Relaxed structures from a DFT study of interstitial H in amorphous In-Ga-Zn oxide (In:Ga:Zn = 5:1:3)

They can include metastable forms and reference structures, such as a clean host or a free molecule. Learned potentials proposed many of the starting structures, and made any amorphous part.

A periodic cell (Ga8HIn40O96Zn24, charge -1), relaxed in r2SCAN:
169
Lattice="12.8931 0 0 0 12.8931 0 0 0 12.8931" pbc="T T T"
In 9.688 8.441 0.043
O 3.857 3.993 0.062
In 5.767 10.257 0.144
In 1.031 10.586 0.094
Zn 10.661 12.641 0.056
O 11.535 1.55 0.349
In 6.374 6.816 0.327
O 1.427 2.467 0.509
Zn 2.736 5.585 0.459
O 4.739 11.978 0.588
O 8.795 12.605 0.609
Zn 0.275 4.026 0.725
O 4.256 6.895 0.72
O 1.958 12.25 0.945
O 5.954 1.912 1.042
O 0.155 9.036 1.049
Zn 7.927 1.422 1.24
O 6.966 4.773 1.24
O 8.235 7.224 1.164
In 3.324 2.242 1.319
O 9.378 2.791 1.379
In 9.146 4.958 1.391
O 1.072 5.657 1.455
O 7.265 10.145 1.573
Zn 0.961 7.51 1.816
O 4.588 9.586 1.842
O 9.983 9.36 2.001
O 10.564 6.355 2.067
In 8.902 11.265 2.2
In 3.62 11.78 2.284
In 11.127 1.841 2.444
Ga 4.22 7.822 2.375
O 12.199 3.733 2.496
Zn 11.851 9.405 2.523
O 3.831 0.905 2.848
O 2.677 3.556 2.866
O 2.493 7.825 2.957
O 7.42 0.935 3.123
Zn 5.616 1.527 3.094
O 5.448 6.581 3.082
In 9.132 7.585 3.138
O 10.032 0.003 3.207
O 0.093 1.165 3.305
In 6.628 4.902 3.295
In 12.078 5.71 3.321
In 6.246 9.825 3.38
O 8.647 5.262 3.52
O 12.565 7.768 3.493
In 0.911 3.081 3.743
O 2.34 11.159 3.868
O 5.465 3.337 3.968
O 5.293 11.615 3.989
O 12.007 10.64 4.088
Zn 3.717 4.269 4.215
O 8.32 10.809 4.197
Ga 8.731 1.347 4.305
O 7.369 8.18 4.274
O 4.644 8.711 4.281
Zn 2.812 9.344 4.331
In 0.535 12.321 4.34
O 10.337 2.356 4.449
O 0.937 5.27 4.56
Zn 2.079 6.788 4.572
Ga 5.456 7.146 4.953
O 10.117 8.186 5.002
In 10.249 11.742 5.016
In 9.417 4.179 5.164
O 11.206 5.214 5.231
O 3.799 6.033 5.227
Zn 6.766 12.176 5.27
O 7.856 2.801 5.412
O 6.534 5.531 5.447
In 12.276 8.703 5.355
In 3.702 12.093 5.407
O 1.56 8.446 5.547
O 8.504 0.164 5.741
O 1.961 0.276 5.709
In 8.371 9.285 5.819
O 0.668 2.951 5.869
O 11.905 12.763 5.872
O 3.66 3.47 6.11
In 5.916 3.528 6.1
O 5.221 0.308 6.26
In 11.877 1.899 6.39
Zn 10.196 6.767 6.414
Zn 2.353 2.023 6.493
In 0.144 5.202 6.548
O 3.728 10.281 6.527
O 6.842 10.65 6.647
O 5.758 7.886 6.681
O 9.665 10.724 6.782
Ga 3.539 5.195 6.904
O 12.66 10.059 6.933
O 9.052 5.249 7.002
O 12.047 7.138 6.99
Zn 8.255 1.637 7.079
Ga 5.353 9.627 7.18
In 7.178 6.382 7.311
In 1.85 9.551 7.282
O 10.131 2.301 7.4
O 8.658 7.965 7.473
O 1.982 5.792 7.583
Zn 12.735 11.986 7.586
O 6.356 2.328 7.728
O 5.189 5.071 7.745
Ga 4.973 1.035 7.93
Zn 8.214 11.655 7.902
Zn 10.997 10.125 8.019
O 12.709 1.042 8.248
O 3.185 1.466 8.223
O 12.199 4.205 8.167
O 1.65 11.412 8.406
In 10.07 4.079 8.588
O 8.527 0.558 8.743
Zn 11.651 7.255 8.896
O 2.229 8.573 9.03
O 5.341 9.724 9.011
In 10.66 0.82 9.238
O 11.393 11.705 9.184
In 1.653 0.483 9.264
O 6.903 6.743 9.342
O 5.759 0.378 9.434
O 10.788 8.894 9.431
O 8.114 3.929 9.467
In 8.713 8.661 9.506
O 8.08 10.635 9.556
In 2.102 6.511 9.685
In 7.095 2.058 9.81
In 5.332 5.169 9.825
O 10.324 5.868 9.792
Zn 5.612 11.413 9.925
In 0.131 3.636 10.017
Zn 5.552 8.131 9.999
O 2.152 4.42 10.105
O 10.911 2.762 10.164
O 0.038 6.654 10.169
In 2.174 10.297 10.198
O 4.121 6.79 10.269
H 3.957 11.529 10.439
O 5.222 3.207 10.525
O 1.179 1.944 10.707
In 8.323 5.672 10.685
Zn 11.519 10.571 10.831
O 0.307 9.576 11.139
O 1.642 12.252 11.063
O 9.912 0.445 11.189
In 3.121 2.937 11.166
O 8.552 7.689 11.319
In 8.555 11.759 11.301
Ga 11.196 5.694 11.479
O 6.456 5.416 11.654
Ga 0.218 7.805 11.694
O 6.532 11.802 11.671
O 7.698 2.239 11.852
O 12.381 4.38 11.884
O 1.907 7.09 12.009
O 5.706 8.495 11.959
O 9.924 10.315 11.979
In 9.917 2.539 12.06
Zn 3.62 8.071 12.107
O 2.947 9.917 12.14
Zn 3.325 12.233 12.098
O 3.838 1.274 12.212
O 9.628 4.79 12.213
O 11.416 7.326 12.311
O 12.305 11.868 12.541
Zn 5.709 0.52 12.564
In 0.608 0.767 12.566
In 6.045 3.556 12.616

A periodic cell (Ga8HIn40O96Zn24, charge -1), relaxed in HSE06:
169
Lattice="12.8931 0 0 0 12.8931 0 0 0 12.8931" pbc="T T T"
O 3.865 3.966 0.055
In 9.693 8.387 0.058
In 1.002 10.577 0.119
Zn 10.662 12.641 0.11
In 5.77 10.231 0.187
O 11.531 1.548 0.33
In 6.372 6.789 0.316
Zn 2.747 5.581 0.425
O 1.393 2.46 0.484
O 4.715 11.934 0.61
O 8.775 12.545 0.621
Zn 0.248 4.023 0.725
O 4.269 6.871 0.725
O 1.942 12.239 0.947
O 6.006 1.899 0.989
O 0.163 9.068 1.13
Zn 7.948 1.38 1.223
O 8.219 7.219 1.151
In 3.263 2.273 1.304
O 9.362 2.781 1.283
O 6.952 4.776 1.266
In 9.126 4.926 1.409
O 1.072 5.662 1.382
O 7.255 10.137 1.607
Zn 0.922 7.489 1.836
O 4.598 9.531 1.849
O 9.98 9.318 2.02
O 10.537 6.328 2.071
In 8.91 11.219 2.227
In 3.606 11.832 2.307
In 11.117 1.816 2.414
Ga 4.215 7.787 2.38
O 12.191 3.739 2.5
Zn 11.839 9.427 2.581
O 3.836 0.952 2.786
O 2.627 3.545 2.881
Zn 5.607 1.607 3.034
O 2.485 7.794 2.95
O 7.376 0.894 3.089
O 5.426 6.581 3.131
In 9.116 7.569 3.145
O 10.152 12.766 3.088
O 0.088 1.172 3.308
In 6.648 4.945 3.337
In 12.027 5.697 3.352
In 6.217 9.803 3.393
O 12.55 7.742 3.526
O 8.657 5.268 3.56
In 0.87 3.081 3.763
O 2.339 11.18 3.867
O 5.461 3.384 3.952
O 5.254 11.593 3.979
O 10.132 2.413 4.172
Zn 3.705 4.264 4.197
O 12.04 10.661 4.154
O 8.285 10.866 4.217
Ga 8.573 1.471 4.285
O 7.402 8.223 4.274
O 4.612 8.715 4.307
Zn 2.77 9.343 4.25
In 0.529 12.358 4.37
O 0.902 5.264 4.574
Zn 2.034 6.793 4.58
Ga 5.367 7.14 4.999
O 10.132 8.209 5.005
In 10.26 11.878 5.006
In 9.45 4.137 5.237
O 3.745 6.025 5.244
Zn 6.785 12.162 5.235
O 11.21 5.205 5.252
O 7.77 2.869 5.387
In 12.285 8.727 5.368
In 3.72 12.041 5.436
O 6.486 5.568 5.479
O 1.566 8.478 5.543
O 1.991 0.24 5.725
O 8.511 0.24 5.684
In 8.412 9.348 5.798
O 0.723 2.93 5.885
O 11.919 12.865 5.924
O 3.669 3.462 6.098
In 5.885 3.574 6.121
O 5.229 0.299 6.235
Zn 10.205 6.783 6.378
Zn 2.421 1.985 6.474
In 11.988 1.968 6.637
In 0.134 5.208 6.561
O 3.762 10.3 6.614
O 5.732 7.899 6.697
O 6.872 10.68 6.664
O 9.703 10.798 6.745
Ga 3.506 5.172 6.909
Zn 8.302 1.709 7.032
O 10.097 2.666 7.003
O 9.034 5.341 7.001
O 12.05 7.126 6.997
O 12.684 10.042 6.96
Ga 5.403 9.645 7.216
In 7.2 6.456 7.292
In 1.881 9.548 7.285
O 8.625 8.067 7.489
O 1.96 5.769 7.599
Zn 12.746 11.965 7.595
O 6.372 2.338 7.716
O 5.141 5.048 7.748
Ga 5.031 1.009 7.91
Zn 8.259 11.706 7.913
Zn 10.988 10.121 7.995
O 12.238 4.086 8.144
O 3.235 1.415 8.226
O 12.695 1.003 8.371
O 1.647 11.408 8.419
O 8.698 0.663 8.645
In 10.07 4.088 8.564
Zn 11.657 7.25 8.904
O 2.225 8.577 9.036
O 5.467 9.713 9.042
O 11.435 11.644 9.215
In 1.718 0.456 9.286
O 6.894 6.7 9.325
O 5.901 0.343 9.363
In 10.709 0.695 9.394
O 8.136 3.942 9.438
O 10.797 8.889 9.414
In 8.726 8.719 9.511
O 8.205 10.709 9.575
In 2.125 6.5 9.685
In 7.13 2.079 9.775
In 5.351 5.155 9.806
O 10.354 5.833 9.782
In 0.153 3.614 10.028
Zn 5.559 8.102 10.015
Zn 5.577 11.422 9.952
O 10.874 2.704 10.109
O 2.15 4.412 10.133
O 0.064 6.633 10.149
O 4.134 6.76 10.247
In 2.104 10.279 10.211
H 3.922 11.555 10.385
O 5.231 3.206 10.519
O 1.213 1.931 10.69
In 8.328 5.678 10.657
Zn 11.485 10.491 10.845
O 1.624 12.237 11.066
In 3.148 2.927 11.157
O 0.287 9.543 11.177
O 9.864 0.403 11.251
O 8.577 7.686 11.279
In 8.533 11.702 11.411
Ga 11.174 5.67 11.488
O 6.476 5.401 11.648
Ga 0.231 7.76 11.67
O 6.505 11.758 11.696
O 7.714 2.264 11.785
O 12.338 4.332 11.859
In 9.899 2.548 12.036
O 1.932 7.098 11.977
O 5.698 8.483 11.982
O 9.913 10.253 12.014
Zn 3.624 8.095 12.139
O 2.914 9.932 12.129
Zn 3.29 12.2 12.134
O 3.816 1.252 12.208
O 9.606 4.808 12.21
O 11.434 7.298 12.309
Zn 5.661 0.486 12.582
In 0.604 0.75 12.564
In 6.076 3.548 12.605
O 12.301 11.867 12.553

A periodic cell (Ga8HIn40O96Zn24, charge -1), relaxed in r2SCAN:
169
Lattice="12.8931 0 0 0 12.8931 0 0 0 12.8931" pbc="T T T"
In 6.062 10.179 0.039
In 9.735 8.465 0.051
In 0.932 10.596 0.108
O 3.947 3.962 0.19
In 6.343 6.798 0.334
O 11.452 1.454 0.419
O 4.931 11.896 0.482
O 1.505 2.622 0.561
Zn 0.235 4.128 0.664
O 8.759 12.635 0.712
O 4.201 6.819 0.841
O 1.982 12.265 0.848
Zn 2.892 5.334 1.048
O 0.086 9.08 1.087
O 5.908 1.941 1.161
O 8.23 7.237 1.157
O 6.957 4.842 1.3
Zn 7.865 1.436 1.37
In 3.438 2.219 1.444
In 9.151 4.984 1.403
O 1.068 5.715 1.43
O 9.349 2.815 1.478
O 7.356 10.066 1.66
Zn 0.931 7.556 1.825
O 4.672 9.527 1.752
O 10.018 9.368 2.016
O 10.57 6.382 2.075
In 3.775 11.681 2.209
In 8.951 11.276 2.261
Ga 4.22 7.834 2.447
In 11.086 1.856 2.505
O 12.201 3.762 2.463
Zn 11.846 9.449 2.617
O 2.729 3.696 2.844
O 3.81 0.804 2.914
O 2.465 7.849 2.971
In 9.125 7.607 3.131
O 0.149 1.174 3.205
O 5.328 6.522 3.213
O 10.042 0.034 3.297
O 7.364 0.902 3.251
In 12.054 5.73 3.348
In 6.631 4.937 3.361
In 6.273 9.737 3.389
Zn 5.54 1.461 3.485
O 8.652 5.301 3.543
O 12.573 7.788 3.52
In 0.923 3.119 3.686
O 2.361 11.181 3.76
O 5.303 11.53 3.884
O 5.453 3.379 4.028
O 12.015 10.712 4.147
O 8.359 10.837 4.225
Zn 3.73 4.348 4.284
O 7.381 8.145 4.293
O 4.603 8.72 4.294
Zn 2.762 9.389 4.324
Ga 8.72 1.375 4.366
In 0.533 12.378 4.369
O 10.281 2.413 4.454
O 0.924 5.288 4.557
Zn 2.038 6.829 4.609
O 10.136 8.188 5.002
Ga 5.363 7.152 5.06
In 10.262 11.828 5.14
Zn 6.848 12.151 5.06
In 9.396 4.202 5.172
O 11.201 5.224 5.249
In 3.741 12.118 5.268
O 3.724 6.082 5.351
In 12.253 8.713 5.39
O 7.834 2.827 5.506
O 6.503 5.556 5.491
O 1.537 8.495 5.561
O 1.981 0.215 5.732
O 5.235 0.686 5.668
O 8.481 0.182 5.792
O 0.721 2.937 5.802
In 8.392 9.29 5.81
O 11.941 12.873 5.986
O 3.645 3.493 6.126
In 5.899 3.503 6.17
Zn 2.377 2.002 6.447
Zn 10.192 6.743 6.414
O 6.76 10.535 6.442
In 0.137 5.167 6.561
O 3.674 10.389 6.564
In 11.999 2.006 6.683
O 5.666 7.903 6.781
O 9.556 10.773 6.83
Ga 3.527 5.176 6.997
O 9.05 5.203 7.034
O 12.054 7.103 7.006
O 12.591 10.067 6.957
Zn 8.208 1.632 7.132
Ga 5.29 9.704 7.246
In 7.156 6.386 7.321
In 1.795 9.597 7.296
O 8.69 7.908 7.415
Ga 5.077 0.886 7.532
O 10.109 2.146 7.527
O 5.237 4.981 7.738
O 1.931 5.675 7.664
Zn 12.701 12.068 7.675
O 6.323 2.231 7.842
Zn 7.751 11.732 7.849
O 3.363 1.35 8.042
Zn 10.907 10.159 7.99
O 12.143 3.973 8.066
O 5.761 12.244 8.148
O 0.122 1.192 8.389
In 9.999 4.011 8.613
O 1.426 11.329 8.576
O 8.327 0.533 8.787
Zn 11.642 7.28 8.877
O 2.243 8.468 8.96
O 5.337 9.719 9.14
O 11.323 11.769 9.139
In 1.98 0.371 9.218
In 10.381 0.721 9.314
O 6.985 6.774 9.364
O 10.745 8.916 9.423
H 6.92 10.165 9.446
O 8.016 3.903 9.509
In 8.702 8.444 9.471
O 7.891 10.416 9.468
In 5.474 4.959 9.804
O 10.309 5.82 9.759
In 2.067 6.336 9.766
In 0.099 3.155 9.932
Zn 5.198 11.697 9.863
In 7.079 1.945 9.985
O 4.127 6.492 10.043
Zn 5.364 7.979 9.978
O 2 4.166 10.11
O 10.848 2.624 10.199
O 12.863 6.605 10.168
In 2.207 10.084 10.205
O 3.315 11.964 10.33
O 5.202 3.065 10.648
Zn 11.421 10.558 10.732
In 8.364 5.62 10.777
O 6.373 0.072 10.923
O 1.301 1.543 10.855
O 0.248 9.632 11.094
O 9.649 0.349 11.235
In 3.051 2.929 11.367
Ga 11.321 5.639 11.385
O 8.588 7.671 11.368
Ga 0.185 7.843 11.618
In 8.151 11.73 11.57
O 6.466 5.389 11.665
O 12.398 4.213 11.776
O 1.912 7.263 11.82
O 7.769 2.411 11.984
O 5.517 8.36 11.962
O 9.956 10.435 12.046
In 9.899 2.518 12.159
O 9.725 4.783 12.241
O 2.846 10.003 12.203
Zn 3.329 12.192 12.239
O 11.443 7.283 12.292
O 12.463 12.018 12.293
O 3.726 1.254 12.405
Zn 3.542 8.122 12.365
Zn 5.633 0.667 12.604
In 6.087 3.569 12.717
In 0.586 0.9 12.835
Zn 10.639 12.497 12.774

A periodic cell (Ga8HIn40O96Zn24, charge -1), relaxed in HSE06:
169
Lattice="12.8931 0 0 0 12.8931 0 0 0 12.8931" pbc="T T T"
In 9.76 8.466 0.03
In 6.127 10.224 0.046
O 3.882 4.003 0.128
In 0.92 10.589 0.112
In 6.385 6.834 0.292
O 11.434 1.426 0.418
Zn 2.798 5.597 0.504
O 4.915 11.886 0.461
O 1.421 2.577 0.596
Zn 0.225 4.114 0.72
O 8.775 12.621 0.735
O 4.274 6.882 0.798
O 1.958 12.258 0.819
O 5.951 1.978 1.136
O 8.25 7.267 1.13
O 0.128 9.096 1.143
O 6.951 4.88 1.29
O 1.089 5.723 1.341
Zn 7.889 1.434 1.365
In 3.33 2.285 1.428
In 9.136 4.978 1.417
O 9.357 2.823 1.451
O 7.333 10.076 1.715
O 4.65 9.528 1.756
Zn 0.895 7.518 1.883
O 10.022 9.371 2.005
O 10.544 6.363 2.114
In 3.783 11.692 2.197
In 8.938 11.271 2.28
Ga 4.211 7.823 2.438
In 11.061 1.842 2.5
O 12.173 3.77 2.506
Zn 11.843 9.449 2.638
O 3.842 0.814 2.803
O 2.66 3.528 2.981
O 2.466 7.826 2.976
In 9.123 7.637 3.113
O 7.357 0.909 3.244
O 5.33 6.554 3.227
O 10.034 0.031 3.304
O 0.083 1.157 3.253
Zn 5.543 1.524 3.344
In 6.61 4.974 3.351
In 11.99 5.713 3.419
In 6.233 9.723 3.407
O 8.623 5.29 3.546
O 12.55 7.762 3.545
In 0.846 3.082 3.745
O 2.365 11.193 3.744
O 5.288 11.52 3.879
O 5.469 3.402 4.019
O 12.022 10.708 4.17
O 8.395 10.856 4.244
Zn 3.716 4.303 4.285
O 7.413 8.178 4.272
O 4.583 8.718 4.311
Zn 2.733 9.384 4.28
Ga 8.697 1.378 4.368
O 10.214 2.443 4.398
In 0.52 12.37 4.383
O 0.873 5.29 4.593
Zn 2.017 6.813 4.615
O 10.146 8.183 5.007
Ga 5.309 7.14 5.077
In 10.252 11.846 5.144
Zn 6.826 12.167 5.058
In 9.359 4.204 5.178
O 11.171 5.193 5.297
O 3.702 6.051 5.344
In 3.739 12.097 5.265
In 12.251 8.706 5.407
O 7.821 2.829 5.533
O 6.486 5.566 5.496
O 1.532 8.502 5.558
O 1.988 0.211 5.701
O 5.212 0.648 5.685
O 8.471 0.193 5.794
In 8.404 9.303 5.798
O 0.708 2.93 5.853
O 11.934 12.866 6
O 3.674 3.469 6.144
In 5.904 3.503 6.17
Zn 2.398 1.983 6.441
Zn 10.189 6.74 6.426
O 6.758 10.526 6.424
In 0.128 5.153 6.595
O 3.671 10.394 6.579
In 12.031 1.974 6.75
O 5.653 7.9 6.777
O 9.562 10.774 6.821
Ga 3.535 5.149 6.991
O 9.041 5.2 7.05
O 12.053 7.08 7.027
O 12.604 10.042 6.973
Zn 8.219 1.639 7.14
Ga 5.295 9.707 7.239
In 7.159 6.402 7.303
In 1.808 9.585 7.293
O 8.681 7.916 7.406
Ga 5.085 0.877 7.533
O 10.137 2.145 7.543
O 5.238 4.981 7.739
O 1.947 5.656 7.663
Zn 12.694 12.047 7.694
O 6.314 2.231 7.846
Zn 7.752 11.727 7.851
Zn 10.904 10.158 7.984
O 3.367 1.328 8.052
O 12.169 3.961 8.117
O 5.78 12.244 8.153
O 0.134 1.134 8.403
In 10.024 4.001 8.62
O 1.435 11.317 8.579
O 8.337 0.547 8.79
Zn 11.681 7.267 8.915
O 2.256 8.482 8.97
O 5.343 9.725 9.127
In 1.981 0.364 9.215
O 11.311 11.758 9.15
In 10.369 0.704 9.341
O 7 6.757 9.347
O 10.752 8.901 9.408
H 6.92 10.146 9.417
O 7.889 10.386 9.436
O 8.059 3.896 9.508
In 8.715 8.443 9.456
In 2.108 6.339 9.734
In 5.501 4.987 9.79
O 10.359 5.791 9.783
Zn 5.204 11.717 9.866
In 7.087 1.952 9.986
In 0.104 3.187 9.991
O 4.149 6.502 10.04
Zn 5.391 7.994 9.972
O 2.009 4.181 10.134
O 10.865 2.593 10.223
O 0.055 6.625 10.18
In 2.189 10.104 10.194
O 3.307 11.971 10.331
O 5.22 3.104 10.635
Zn 11.438 10.508 10.728
O 1.315 1.559 10.842
In 8.386 5.603 10.763
O 6.351 0.126 10.918
O 0.277 9.572 11.127
O 9.616 0.331 11.242
In 3.105 2.915 11.302
O 8.644 7.643 11.335
Ga 11.301 5.629 11.439
In 8.13 11.726 11.594
O 6.488 5.402 11.653
Ga 0.263 7.783 11.663
O 12.398 4.224 11.801
O 2.006 7.179 11.91
O 5.585 8.415 11.945
O 7.772 2.454 11.96
O 9.982 10.414 12.048
In 9.888 2.507 12.161
O 2.819 10.016 12.177
Zn 3.315 12.221 12.237
O 9.717 4.79 12.26
O 11.486 7.274 12.309
O 12.471 12 12.258
O 3.715 1.29 12.417
Zn 3.613 8.242 12.384
Zn 5.611 0.679 12.617
In 6.075 3.601 12.713
In 0.561 0.882 12.8
Zn 10.634 12.47 12.755
